Relaxed structures from a DFT study of these cases:
- HfCl4 adsorbed on a full inhibitor layer of butylamine (bound by BuNH2 → C4H10N* + ½ H2; 2.5 per nm²) on bare Ru(0001)
- the reaction HfCl4 → HfCl3* + Cl* at a full inhibitor layer of butylamine (bound by BuNH2 → C4H10N* + ½ H2; 2.5 per nm²) on bare Ru(0001)
- the reaction [C4H9N]H* + HfCl4 → [C4H9N]HfCl3* + HCl at a full inhibitor layer of butylamine (bound by BuNH2 → C4H10N* + ½ H2; 2.5 per nm²) on bare Ru(0001)
- HfCl4 adsorbed on a full inhibitor layer of butylamine (bound by BuNH2 → C4H10N* + ½ H2; 2.5 per nm²), less one molecule per cell, on bare Ru(0001)
- the reaction HfCl4 → HfCl3* + Cl* at a full inhibitor layer of butylamine (bound by BuNH2 → C4H10N* + ½ H2; 2.5 per nm²), less one molecule per cell, on bare Ru(0001)

They can include metastable forms and reference structures, such as a clean host or a free molecule. Learned potentials proposed many of the starting structures, and made any amorphous part.

A slab (C16Cl4H40HfN4Ru100), relaxed in r2SCAN+rVV10 with the first 50 atoms held:
165
Lattice="13.485 0 0 -6.7425 11.6784 0 0 0 27.5" pbc="T T F"
Ru 0 1.557 6
Ru 2.697 1.557 6
Ru 5.394 1.557 6
Ru 8.091 1.557 6
Ru 10.788 1.557 6
Ru -1.349 3.893 6
Ru 1.348 3.893 6
Ru 4.045 3.893 6
Ru 6.742 3.893 6
Ru 9.439 3.893 6
Ru -2.697 6.229 6
Ru 0 6.229 6
Ru 2.697 6.229 6
Ru 5.394 6.229 6
Ru 8.091 6.229 6
Ru -4.046 8.564 6
Ru -1.349 8.564 6
Ru 1.348 8.564 6
Ru 4.045 8.564 6
Ru 6.742 8.564 6
Ru -5.394 10.9 6
Ru -2.697 10.9 6
Ru 0 10.9 6
Ru 2.697 10.9 6
Ru 5.394 10.9 6
Ru 1.348 0.779 8.126
Ru 4.045 0.779 8.126
Ru 6.742 0.779 8.126
Ru 9.439 0.779 8.126
Ru 12.136 0.779 8.126
Ru 0 3.114 8.126
Ru 2.697 3.114 8.126
Ru 5.394 3.114 8.126
Ru 8.091 3.114 8.126
Ru 10.788 3.114 8.126
Ru -1.349 5.45 8.126
Ru 1.348 5.45 8.126
Ru 4.045 5.45 8.126
Ru 6.742 5.45 8.126
Ru 9.439 5.45 8.126
Ru -2.697 7.786 8.126
Ru 0 7.786 8.126
Ru 2.697 7.786 8.126
Ru 5.394 7.786 8.126
Ru 8.091 7.786 8.126
Ru -4.046 10.121 8.126
Ru -1.349 10.121 8.126
Ru 1.348 10.121 8.126
Ru 4.045 10.121 8.126
Ru 6.742 10.121 8.126
Ru 2.687 1.555 10.245
Ru 10.792 1.554 10.236
Ru -1.348 3.894 10.231
Ru -0.01 6.244 10.195
Ru 2.718 6.227 10.226
Ru 4.036 8.549 10.249
Ru -1.362 8.583 10.236
Ru 1.359 8.552 10.235
Ru -2.695 10.901 10.248
Ru 2.699 10.905 10.244
Ru 5.402 1.549 10.256
Ru 0 1.56 10.286
Ru 8.089 1.558 10.263
Ru 1.348 3.878 10.251
Ru 4.042 3.909 10.265
Ru 6.742 3.904 10.253
Ru 9.435 3.892 10.253
Ru -2.698 6.236 10.258
Ru 5.402 6.228 10.268
Ru 8.085 6.215 10.257
Ru -4.046 8.564 10.255
Ru 6.741 8.559 10.266
Ru -5.396 10.907 10.26
Ru -0.009 10.901 10.269
Ru 5.399 10.919 10.251
Ru 1.336 5.515 12.222
Ru -0.021 7.772 12.246
Ru 4.039 0.775 12.284
Ru 9.451 0.788 12.279
Ru -0.028 3.14 12.346
Ru 5.4 3.119 12.281
Ru 8.112 3.104 12.29
Ru 10.779 3.072 12.27
Ru -1.312 5.46 12.304
Ru 9.473 5.456 12.319
Ru -2.665 7.808 12.276
Ru 5.406 7.796 12.286
Ru 8.089 7.803 12.296
Ru -4.043 10.084 12.292
Ru 1.361 10.105 12.275
Ru 4.057 10.111 12.266
Ru 6.758 10.087 12.278
Ru 1.33 0.754 12.359
Ru 6.765 0.764 12.354
Ru 12.116 0.759 12.379
Ru 2.707 3.1 12.361
Ru 4.049 5.472 12.386
Ru 6.806 5.461 12.399
Ru 2.636 7.807 12.412
Ru -1.349 10.107 12.381
Cl 3.971 2.285 14.291
H 4.339 9.716 14.345
C 12.245 0.349 14.518
N 1.208 0.585 14.541
N 6.833 0.597 14.54
Cl -0.822 4.402 14.523
N 9.596 5.629 14.483
H 4.765 8.008 14.502
C 2.616 8.46 14.528
H 2.118 9.453 14.463
C -0.967 10.007 14.528
Hf 1.816 4.609 14.558
C 7.16 5.517 14.557
H 0.35 6.908 14.63
H 8.37 7.318 14.584
H 0.033 9.541 14.566
H 5.726 10.945 14.555
H 7.791 0.304 14.723
H 10.425 2.549 14.717
H 7.907 3.479 14.715
H -3.048 6.141 14.734
H -3.792 9.852 14.699
H -5.376 11.277 14.736
H -1.973 8.133 14.838
H 10.136 0.053 14.851
H 6.741 1.534 14.926
H 6.176 3.662 14.927
H 9.688 4.701 14.89
Cl 4.033 5.475 14.943
H 6.303 6.081 14.931
C 4.072 8.785 14.884
H 1.987 1.089 14.962
C 8.381 6.289 14.99
H -0.108 2.083 15.132
H 4.92 0.174 15.221
C -0.055 1.002 15.185
C 7.131 4.122 15.186
C -0.856 11.355 15.213
C 10.976 0.557 15.355
N 1.01 6.614 15.36
C -1.882 9.098 15.361
C -3.273 9.642 15.649
C 10.586 1.996 15.655
C 1.909 7.742 15.694
H 8.441 6.394 16.087
H 9.651 2.032 16.223
H 11.352 2.517 16.231
H 0.455 6.388 16.186
H -3.88 8.916 16.195
H -3.246 10.563 16.236
H 11.104 0.044 16.319
H -0.012 0.739 16.257
H 1.32 8.476 16.258
H -1.394 8.877 16.327
H -0.543 11.232 16.266
H 2.646 7.333 16.383
C 4.439 9.012 16.354
H 5.416 9.498 16.426
Cl 1.591 3.513 16.73
C 7.297 4.074 16.709
H 4.508 8.065 16.892
H 3.707 9.644 16.861
H 8.293 4.383 17.036
H 7.133 3.062 17.089
H 6.566 4.729 17.189

A slab (C16Cl4H40HfN4Ru100), relaxed in r2SCAN+rVV10 with the first 50 atoms held:
165
Lattice="13.485 0 0 -6.7425 11.6784 0 0 0 27.5" pbc="T T F"
Ru 0 1.557 6
Ru 2.697 1.557 6
Ru 5.394 1.557 6
Ru 8.091 1.557 6
Ru 10.788 1.557 6
Ru -1.349 3.893 6
Ru 1.348 3.893 6
Ru 4.045 3.893 6
Ru 6.742 3.893 6
Ru 9.439 3.893 6
Ru -2.697 6.229 6
Ru 0 6.229 6
Ru 2.697 6.229 6
Ru 5.394 6.229 6
Ru 8.091 6.229 6
Ru -4.046 8.564 6
Ru -1.349 8.564 6
Ru 1.348 8.564 6
Ru 4.045 8.564 6
Ru 6.742 8.564 6
Ru -5.394 10.9 6
Ru -2.697 10.9 6
Ru 0 10.9 6
Ru 2.697 10.9 6
Ru 5.394 10.9 6
Ru 1.348 0.779 8.126
Ru 4.045 0.779 8.126
Ru 6.742 0.779 8.126
Ru 9.439 0.779 8.126
Ru 12.136 0.779 8.126
Ru 0 3.114 8.126
Ru 2.697 3.114 8.126
Ru 5.394 3.114 8.126
Ru 8.091 3.114 8.126
Ru 10.788 3.114 8.126
Ru -1.349 5.45 8.126
Ru 1.348 5.45 8.126
Ru 4.045 5.45 8.126
Ru 6.742 5.45 8.126
Ru 9.439 5.45 8.126
Ru -2.697 7.786 8.126
Ru 0 7.786 8.126
Ru 2.697 7.786 8.126
Ru 5.394 7.786 8.126
Ru 8.091 7.786 8.126
Ru -4.046 10.121 8.126
Ru -1.349 10.121 8.126
Ru 1.348 10.121 8.126
Ru 4.045 10.121 8.126
Ru 6.742 10.121 8.126
Ru -0.009 1.56 10.233
Ru 5.39 1.556 10.249
Ru -1.346 3.89 10.239
Ru 6.744 3.897 10.239
Ru 5.387 6.23 10.245
Ru 8.086 6.224 10.249
Ru -4.051 8.557 10.243
Ru 1.356 8.561 10.233
Ru 4.044 8.564 10.247
Ru -5.402 10.903 10.24
Ru -2.692 10.905 10.244
Ru 2.698 10.904 10.243
Ru 2.698 1.558 10.26
Ru 8.093 1.558 10.268
Ru 10.798 1.552 10.252
Ru 1.347 3.887 10.275
Ru 4.041 3.899 10.259
Ru 9.433 3.896 10.261
Ru -2.696 6.226 10.259
Ru 0.002 6.222 10.256
Ru 2.692 6.232 10.254
Ru -1.358 8.573 10.25
Ru 6.745 8.56 10.256
Ru -0.013 10.901 10.256
Ru 5.393 10.916 10.257
Ru 1.348 0.758 12.261
Ru 4.018 0.774 12.288
Ru 9.451 0.782 12.298
Ru -0.029 3.111 12.294
Ru 2.699 3.08 12.35
Ru 5.388 3.128 12.279
Ru 8.094 3.105 12.285
Ru 10.81 3.122 12.295
Ru -1.347 5.449 12.291
Ru 4.063 5.448 12.284
Ru -2.679 7.787 12.289
Ru -0.025 7.783 12.266
Ru 5.397 7.798 12.285
Ru 8.079 7.816 12.293
Ru -4.069 10.123 12.295
Ru 1.369 10.118 12.268
Ru 4.046 10.112 12.288
Ru 6.76 10.111 12.288
Ru 6.745 0.767 12.354
Ru 12.146 0.782 12.434
Ru 6.737 5.446 12.364
Ru 1.339 5.453 12.354
Ru 9.449 5.463 12.354
Ru 2.699 7.804 12.365
Ru -1.362 10.113 12.363
N 6.739 0.596 14.528
H 9.848 0.609 14.531
H 1.355 0.671 14.499
C 6.86 5.385 14.522
N 1.382 5.626 14.527
N 9.315 5.62 14.532
C 2.478 7.821 14.523
C -1.146 10.089 14.519
C 12.021 0.596 14.611
H 10.698 3.045 14.627
H 7.673 3.376 14.637
H 5.315 8.017 14.634
H 5.916 3.476 14.715
H 7.981 7.227 14.669
H 1.449 8.196 14.665
H -0.138 9.659 14.667
H -3.932 10.216 14.662
H 7.628 0.165 14.779
H 0.494 6.051 14.787
H -3.38 6.182 14.837
H -2.257 8.257 14.763
H 3.438 9.734 14.782
H 5.428 11.198 14.783
H 4.709 0.356 14.893
H 6.744 1.53 14.927
H 1.388 4.689 14.923
H 9.456 4.69 14.919
H 3.424 5.887 14.851
H 5.953 5.887 14.874
Cl 2.992 2.873 15.023
C 8.04 6.187 15.031
H -0.232 2.343 15.055
C 6.837 3.964 15.079
C 2.492 6.418 15.097
C -1.108 11.484 15.108
C 10.654 0.958 15.214
C 3.388 8.768 15.313
C -2.118 9.205 15.311
C -0.389 1.319 15.424
N 0.94 0.654 15.456
C 10.45 2.434 15.514
C 4.796 8.263 15.577
C -3.475 9.832 15.591
H -5.935 11.345 15.675
H 9.412 2.635 15.792
H -4.173 9.112 16.025
H 10.496 0.388 16.144
H 8.072 6.239 16.133
H 5.402 9.021 16.08
H 2.405 6.425 16.198
H 4.799 7.365 16.199
H -0.997 11.455 16.205
H 11.087 2.784 16.331
H -1.661 8.929 16.275
H 2.919 8.992 16.285
H -3.385 10.668 16.294
H -0.71 1.387 16.476
C 6.883 3.843 16.605
H 6.777 2.805 16.931
Hf 2.027 1.815 17.024
H 7.82 4.223 17.019
H 6.063 4.408 17.055
Cl 0.981 3.767 17.762
Cl 4.156 1.553 17.947
Cl 1.01 0.218 18.452

A slab (C16Cl4H40HfN4Ru100), relaxed in r2SCAN+rVV10 with the first 50 atoms held:
165
Lattice="13.485 0 0 -6.7425 11.6784 0 0 0 27.5" pbc="T T F"
Ru 0 1.557 6
Ru 2.697 1.557 6
Ru 5.394 1.557 6
Ru 8.091 1.557 6
Ru 10.788 1.557 6
Ru -1.349 3.893 6
Ru 1.348 3.893 6
Ru 4.045 3.893 6
Ru 6.742 3.893 6
Ru 9.439 3.893 6
Ru -2.697 6.229 6
Ru 0 6.229 6
Ru 2.697 6.229 6
Ru 5.394 6.229 6
Ru 8.091 6.229 6
Ru -4.046 8.564 6
Ru -1.349 8.564 6
Ru 1.348 8.564 6
Ru 4.045 8.564 6
Ru 6.742 8.564 6
Ru -5.394 10.9 6
Ru -2.697 10.9 6
Ru 0 10.9 6
Ru 2.697 10.9 6
Ru 5.394 10.9 6
Ru 1.348 0.779 8.126
Ru 4.045 0.779 8.126
Ru 6.742 0.779 8.126
Ru 9.439 0.779 8.126
Ru 12.136 0.779 8.126
Ru 0 3.114 8.126
Ru 2.697 3.114 8.126
Ru 5.394 3.114 8.126
Ru 8.091 3.114 8.126
Ru 10.788 3.114 8.126
Ru -1.349 5.45 8.126
Ru 1.348 5.45 8.126
Ru 4.045 5.45 8.126
Ru 6.742 5.45 8.126
Ru 9.439 5.45 8.126
Ru -2.697 7.786 8.126
Ru 0 7.786 8.126
Ru 2.697 7.786 8.126
Ru 5.394 7.786 8.126
Ru 8.091 7.786 8.126
Ru -4.046 10.121 8.126
Ru -1.349 10.121 8.126
Ru 1.348 10.121 8.126
Ru 4.045 10.121 8.126
Ru 6.742 10.121 8.126
Ru 10.789 1.554 10.243
Ru -1.344 3.891 10.237
Ru 6.746 3.899 10.233
Ru 5.392 6.23 10.243
Ru 8.088 6.221 10.249
Ru -4.047 8.56 10.249
Ru 1.357 8.56 10.235
Ru 4.044 8.564 10.247
Ru -5.396 10.904 10.249
Ru -2.696 10.903 10.234
Ru 2.696 10.904 10.242
Ru -0.006 1.554 10.256
Ru 2.701 1.556 10.261
Ru 5.394 1.551 10.257
Ru 8.092 1.559 10.264
Ru 1.344 3.885 10.253
Ru 4.043 3.898 10.252
Ru 9.434 3.898 10.258
Ru -2.693 6.224 10.257
Ru 0.003 6.225 10.253
Ru 2.695 6.236 10.254
Ru -1.354 8.572 10.25
Ru 6.744 8.56 10.26
Ru -0.013 10.9 10.258
Ru 5.394 10.915 10.25
Ru 1.351 0.778 12.343
Ru 4.044 0.799 12.293
Ru 6.75 0.77 12.349
Ru 9.45 0.779 12.291
Ru -0.016 3.136 12.294
Ru 2.723 3.107 12.29
Ru 5.365 3.126 12.284
Ru 8.105 3.104 12.285
Ru 10.802 3.115 12.291
Ru -1.339 5.448 12.292
Ru 4.059 5.424 12.285
Ru 9.456 5.462 12.35
Ru -2.673 7.787 12.285
Ru -0.023 7.782 12.27
Ru 5.401 7.8 12.288
Ru 8.08 7.808 12.292
Ru -4.046 10.094 12.291
Ru 1.376 10.121 12.271
Ru 4.042 10.12 12.289
Ru 6.744 10.083 12.281
Ru 12.12 0.784 12.381
Ru 1.353 5.441 12.351
Ru 6.745 5.439 12.376
Ru 2.7 7.803 12.372
Ru -1.362 10.117 12.378
N 6.759 0.627 14.526
C 12.24 0.606 14.547
N 1.205 0.698 14.518
C 6.906 5.379 14.539
N 1.433 5.568 14.526
N 9.357 5.622 14.528
C 2.478 7.789 14.537
C -1.105 10.121 14.537
H 10.834 3.017 14.629
H -3.932 9.895 14.622
H 7.754 3.383 14.699
H 5.998 3.46 14.731
H 8.022 7.226 14.676
H 5.305 8.02 14.658
H 1.441 8.14 14.68
H -0.08 9.725 14.664
H 5.652 11.201 14.695
H 7.65 0.193 14.762
H 10.108 0.568 14.834
H 0.532 5.948 14.811
H 3.469 5.877 14.834
H -3.334 6.188 14.816
H 3.406 9.713 14.838
H -5.484 11.394 14.779
H 4.727 0.385 14.878
H 2.045 1.145 14.872
H 6.777 1.569 14.905
H -0.004 2.364 14.851
H 1.473 4.612 14.865
H 9.508 4.691 14.91
H 5.997 5.877 14.893
H -2.065 8.227 14.891
C 8.087 6.187 15.037
C -0.011 1.292 15.101
C 6.901 3.964 15.113
C 2.526 6.38 15.093
C -1.087 11.523 15.111
C 3.369 8.737 15.347
C 10.991 0.978 15.352
C -2.019 9.217 15.372
C 10.788 2.467 15.586
C 4.785 8.249 15.604
C -3.429 9.74 15.593
Cl 3.437 3.005 15.883
H 9.815 2.664 16.046
H 8.128 6.24 16.139
H 5.382 9.011 16.112
H -3.435 10.689 16.136
H 0.029 1.207 16.207
H 11.561 2.892 16.232
H 2.448 6.381 16.199
H 4.802 7.344 16.218
H -4.041 9.028 16.153
H -0.982 11.505 16.214
H 11.023 0.476 16.333
H 2.894 8.931 16.323
H -1.557 9.052 16.36
C 6.918 3.865 16.642
H 6.783 2.832 16.979
H 7.856 4.225 17.07
H 6.107 4.461 17.071
Cl 0.416 4.184 17.72
Hf 2.397 3.014 17.944
Cl 2.034 0.823 18.569
Cl 3.774 4.069 19.458

A slab (C16Cl4H40HfN4Ru100), relaxed in r2SCAN+rVV10 with the first 50 atoms held:
165
Lattice="13.485 0 0 -6.7425 11.6784 0 0 0 27.5" pbc="T T F"
Ru 0 1.557 6
Ru 2.697 1.557 6
Ru 5.394 1.557 6
Ru 8.091 1.557 6
Ru 10.788 1.557 6
Ru -1.349 3.893 6
Ru 1.348 3.893 6
Ru 4.045 3.893 6
Ru 6.742 3.893 6
Ru 9.439 3.893 6
Ru -2.697 6.229 6
Ru 0 6.229 6
Ru 2.697 6.229 6
Ru 5.394 6.229 6
Ru 8.091 6.229 6
Ru -4.046 8.564 6
Ru -1.349 8.564 6
Ru 1.348 8.564 6
Ru 4.045 8.564 6
Ru 6.742 8.564 6
Ru -5.394 10.9 6
Ru -2.697 10.9 6
Ru 0 10.9 6
Ru 2.697 10.9 6
Ru 5.394 10.9 6
Ru 1.348 0.779 8.126
Ru 4.045 0.779 8.126
Ru 6.742 0.779 8.126
Ru 9.439 0.779 8.126
Ru 12.136 0.779 8.126
Ru 0 3.114 8.126
Ru 2.697 3.114 8.126
Ru 5.394 3.114 8.126
Ru 8.091 3.114 8.126
Ru 10.788 3.114 8.126
Ru -1.349 5.45 8.126
Ru 1.348 5.45 8.126
Ru 4.045 5.45 8.126
Ru 6.742 5.45 8.126
Ru 9.439 5.45 8.126
Ru -2.697 7.786 8.126
Ru 0 7.786 8.126
Ru 2.697 7.786 8.126
Ru 5.394 7.786 8.126
Ru 8.091 7.786 8.126
Ru -4.046 10.121 8.126
Ru -1.349 10.121 8.126
Ru 1.348 10.121 8.126
Ru 4.045 10.121 8.126
Ru 6.742 10.121 8.126
Ru -0.011 1.559 10.244
Ru -1.348 3.891 10.237
Ru 6.747 3.9 10.232
Ru 5.394 6.23 10.244
Ru 8.088 6.221 10.249
Ru -4.051 8.563 10.245
Ru 1.355 8.556 10.241
Ru -5.398 10.895 10.24
Ru -2.7 10.903 10.224
Ru 10.795 1.549 10.253
Ru 2.703 1.559 10.258
Ru 5.387 1.553 10.256
Ru 8.093 1.555 10.269
Ru 1.345 3.886 10.258
Ru 4.044 3.897 10.251
Ru 9.436 3.894 10.259
Ru -2.691 6.224 10.255
Ru 0.003 6.217 10.26
Ru 2.689 6.237 10.255
Ru -1.363 8.574 10.255
Ru 4.04 8.565 10.252
Ru 6.748 8.561 10.26
Ru -0.016 10.905 10.253
Ru 2.699 10.9 10.259
Ru 5.394 10.915 10.261
Ru 1.368 0.774 12.276
Ru 4.017 0.781 12.298
Ru 6.732 0.8 12.347
Ru 9.46 0.789 12.298
Ru -0.009 3.119 12.297
Ru 2.713 3.079 12.298
Ru 5.365 3.125 12.287
Ru 8.103 3.104 12.282
Ru 10.805 3.113 12.297
Ru -1.343 5.433 12.295
Ru 4.056 5.43 12.281
Ru -2.704 7.8 12.282
Ru -0.04 7.752 12.273
Ru 5.406 7.801 12.288
Ru 8.093 7.816 12.295
Ru -4.042 10.122 12.3
Ru 1.325 10.128 12.306
Ru 4.059 10.111 12.294
Ru 6.768 10.108 12.289
Ru 12.151 0.784 12.425
Ru 1.365 5.424 12.368
Ru 6.746 5.441 12.362
Ru 9.458 5.458 12.353
Ru 2.723 7.789 12.354
Ru -1.313 10.096 12.356
H 0.773 9.959 14.22
C -0.376 9.952 14.294
N 6.745 0.696 14.528
H 1.63 1.364 14.503
C 6.868 5.369 14.517
N 1.598 5.519 14.538
N 9.328 5.585 14.531
C 2.68 7.724 14.512
H -0.447 7.788 14.529
H 5.522 8.034 14.54
H 9.975 0.507 14.611
C 12.137 0.572 14.608
H 10.735 2.973 14.665
H 7.629 3.337 14.673
H 5.871 3.493 14.666
H 3.661 5.775 14.714
H 8.006 7.198 14.702
H 1.656 8.059 14.695
H 7.729 0.69 14.784
H -3.368 6.141 14.849
H -2.818 8.561 14.761
H 3.566 9.669 14.766
H 5.572 11.175 14.76
H -5.657 11.507 14.788
H 6.346 1.549 14.908
H 1.663 4.565 14.89
H 9.465 4.649 14.904
H 0.735 5.909 14.909
H 5.97 5.891 14.854
C 8.056 6.149 15.04
C 2.747 6.306 15.04
C 6.793 3.951 15.075
C -0.679 8.698 15.124
C -0.672 11.2 15.11
H -1.744 11.407 15.118
N 1.12 0.772 15.186
H -0.229 2.37 15.158
C 10.785 0.892 15.265
C 3.578 8.693 15.283
C -0.256 1.299 15.386
C 5.011 8.251 15.499
C 10.541 2.362 15.565
C -2.116 8.578 15.609
H 9.507 2.535 15.88
H -0.005 8.665 15.995
H 5.605 9.026 15.988
H 8.088 6.181 16.141
H 2.752 6.278 16.144
H 5.07 7.348 16.111
H 10.689 0.322 16.204
H -2.246 7.666 16.2
H -2.404 9.418 16.246
H -0.352 11.074 16.157
H 3.13 8.887 16.272
H 11.197 2.734 16.357
Cl 2.779 2.968 16.368
H -0.485 1.21 16.469
C 6.753 3.837 16.601
H 6.566 2.809 16.924
H 5.947 4.454 17.005
H 7.689 4.16 17.063
Hf 2.017 0.84 17.247
Cl -5.538 10.272 17.218
Cl 4.16 0.251 17.975
Cl 0.783 1.665 19.036

A slab (C16H40N4Ru100), relaxed in r2SCAN+rVV10 with the first 50 atoms held:
160
Lattice="13.485 0 0 -6.7425 11.6784 0 0 0 25" pbc="T T F"
Ru 0 1.557 6
Ru 2.697 1.557 6
Ru 5.394 1.557 6
Ru 8.091 1.557 6
Ru 10.788 1.557 6
Ru -1.349 3.893 6
Ru 1.348 3.893 6
Ru 4.045 3.893 6
Ru 6.742 3.893 6
Ru 9.439 3.893 6
Ru -2.697 6.229 6
Ru 0 6.229 6
Ru 2.697 6.229 6
Ru 5.394 6.229 6
Ru 8.091 6.229 6
Ru -4.046 8.564 6
Ru -1.349 8.564 6
Ru 1.348 8.564 6
Ru 4.045 8.564 6
Ru 6.742 8.564 6
Ru -5.394 10.9 6
Ru -2.697 10.9 6
Ru 0 10.9 6
Ru 2.697 10.9 6
Ru 5.394 10.9 6
Ru 1.348 0.779 8.126
Ru 4.045 0.779 8.126
Ru 6.742 0.779 8.126
Ru 9.439 0.779 8.126
Ru 12.136 0.779 8.126
Ru 0 3.114 8.126
Ru 2.697 3.114 8.126
Ru 5.394 3.114 8.126
Ru 8.091 3.114 8.126
Ru 10.788 3.114 8.126
Ru -1.349 5.45 8.126
Ru 1.348 5.45 8.126
Ru 4.045 5.45 8.126
Ru 6.742 5.45 8.126
Ru 9.439 5.45 8.126
Ru -2.697 7.786 8.126
Ru 0 7.786 8.126
Ru 2.697 7.786 8.126
Ru 5.394 7.786 8.126
Ru 8.091 7.786 8.126
Ru -4.046 10.121 8.126
Ru -1.349 10.121 8.126
Ru 1.348 10.121 8.126
Ru 4.045 10.121 8.126
Ru 6.742 10.121 8.126
Ru 10.787 1.551 10.242
Ru -1.345 3.891 10.238
Ru 6.747 3.901 10.231
Ru 5.395 6.23 10.243
Ru 8.088 6.22 10.249
Ru -4.049 8.565 10.247
Ru 1.356 8.557 10.243
Ru -5.393 10.901 10.248
Ru -2.7 10.902 10.22
Ru -0.007 1.554 10.255
Ru 2.702 1.556 10.255
Ru 5.39 1.551 10.257
Ru 8.092 1.556 10.263
Ru 1.344 3.883 10.252
Ru 4.043 3.897 10.252
Ru 9.436 3.896 10.255
Ru -2.689 6.223 10.253
Ru 0.003 6.219 10.256
Ru 2.693 6.239 10.255
Ru -1.359 8.574 10.253
Ru 4.042 8.564 10.251
Ru 6.746 8.559 10.262
Ru -0.015 10.902 10.257
Ru 2.696 10.898 10.257
Ru 5.393 10.913 10.254
Ru 1.36 0.775 12.336
Ru 4.043 0.783 12.292
Ru 6.739 0.8 12.343
Ru 9.461 0.79 12.292
Ru -0.017 3.135 12.294
Ru 2.729 3.096 12.284
Ru 5.362 3.124 12.283
Ru 8.109 3.104 12.281
Ru 10.8 3.107 12.29
Ru -1.336 5.437 12.294
Ru 4.061 5.423 12.282
Ru 9.464 5.459 12.344
Ru -2.696 7.799 12.28
Ru -0.036 7.751 12.269
Ru 5.407 7.798 12.287
Ru 8.093 7.813 12.293
Ru -4.026 10.099 12.29
Ru 1.331 10.128 12.308
Ru 4.057 10.115 12.294
Ru 6.753 10.085 12.282
Ru 12.129 0.782 12.385
Ru 1.368 5.428 12.359
Ru 6.753 5.438 12.379
Ru 2.723 7.789 12.366
Ru -1.318 10.1 12.372
C -0.409 9.987 14.335
H 0.735 9.967 14.254
C 12.284 0.558 14.546
N 1.254 0.713 14.516
N 6.799 0.712 14.524
C 6.929 5.379 14.543
N 1.581 5.513 14.542
N 9.381 5.602 14.521
C 2.643 7.725 14.532
H -0.507 7.839 14.627
H 5.479 8.04 14.62
H 7.791 0.645 14.746
H 10.888 2.958 14.675
H 7.728 3.361 14.696
H 8.063 7.216 14.681
H 1.613 8.055 14.701
H 5.708 11.153 14.677
H 10.153 0.497 14.833
H 2.08 1.206 14.843
H 5.974 3.494 14.769
H 1.646 4.544 14.842
H 3.635 5.791 14.767
H -3.303 6.158 14.808
H -2.862 8.628 14.815
H 3.525 9.669 14.815
H -5.374 11.41 14.766
H 6.468 1.597 14.89
H -0.001 2.329 14.893
H 9.524 4.665 14.891
H 0.699 5.879 14.893
H 6.03 5.891 14.894
C 8.119 6.175 15.039
C 0.02 1.252 15.118
C 6.903 3.969 15.126
C 2.71 6.31 15.069
C -0.672 11.263 15.125
H -1.737 11.513 15.102
C -0.731 8.76 15.197
C 3.524 8.693 15.327
C 11.031 0.905 15.359
C 10.818 2.39 15.618
C 4.954 8.249 15.569
C -2.174 8.67 15.672
H 9.833 2.577 16.057
H 8.166 6.224 16.14
H -0.064 8.747 16.076
H 5.533 9.026 16.076
H 0.068 1.141 16.218
H 2.683 6.296 16.176
H 5.003 7.342 16.178
H -0.368 11.145 16.181
H 11.065 0.385 16.331
H 11.572 2.802 16.295
H -2.323 7.781 16.292
H 3.056 8.881 16.309
H -2.461 9.538 16.27
C 6.956 3.876 16.655
H 6.813 2.847 16.999
H 7.912 4.219 17.057
H 6.169 4.49 17.102
